Triclinic Cd2SnSe2S2 from first principles

Cd2SnSe2S2 was built from Cd2SnSe4 (I-4; itself a constructed crystal) by replacing 50% of the Se by S in an ordered pattern.

Structure relaxed by HSE06 in the program VASP. Relaxed separately: r2SCAN (VASP) and the machine-learned potential PET-OMAD-S.

Computing times, on virtual CPUs of a shared Intel Xeon server
Method | k-points | One run
HSE06 (VASP) | 3×3×3 | 5.7 min on 8 CPUs
r2SCAN (VASP) | 7×7×7 | 4.2 min on 8 CPUs
mBJ (VASP) | 7×7×7 | 4.3 min on 4 CPUs
SOGGA11-X (VASP) | 3×3×3 | 5 min on 12 CPUs
PET-OMAD-S | n/a | under 1 s on 1 CPU
One run is the wall time to compute the 7-atom cell from scratch, at fixed geometry with those k-points, plus any analysis of its bands, orbitals and charges, which differs between methods. Semilocal runs correct the energies, forces and stresses of HSE06 (VASP) and SOGGA11-X (VASP) for a coarse k-mesh, and a single run's time leaves them out.

The formation energy's elemental references include the S8 molecule. The HSE06 k-mesh is coarse, which can put its gap about 0.05 eV off.

Property | Method and value
Band gap (eV) | HSE06 gives 2.02, r2SCAN gives 1.46
Formation energy (eV/atom) | HSE06 gives −0.584, r2SCAN gives −0.619, PET-OMAD-S gives −0.480
Volume per atom (Å³) | HSE06 gives 27.73, r2SCAN gives 27.41, PET-OMAD-S gives 26.25
Bulk modulus (GPa) | PET-OMAD-S gives 29
Harmonic-mean electron mass (m_e) | HSE06 gives 0.188, r2SCAN gives 0.176

In HSE06 the gap is direct; the valence edge is mainly Se p and S p. SOGGA11-X typically makes a semiconductor's gap 1.6 eV too wide. The hybrid SOGGA11-X in the program VASP disagrees on the band gap, giving 3.65 eV. HLE16 in the program VASP disagrees on the harmonic-mean electron mass, giving 0.336 m_e.

At 0 K, PET-OMAD-S finds no imaginary vibration in a supercell of 56 atoms.

Triclinic, P1 (No. 1), with a = 5.729 Å, b = 5.770 Å, c = 7.077 Å, α = 113.0°, β = 113.5°, γ = 90.1°
S (0.632, 0.605, 0.752), (0.402, 0.873, 0.247)
Se (0.102, 0.154, 0.729), (0.850, 0.369, 0.271)
Cd (0.002, 0.997, 0.002), (0.260, 0.748, 0.500)
Sn (0.501, 0.504, 0.999)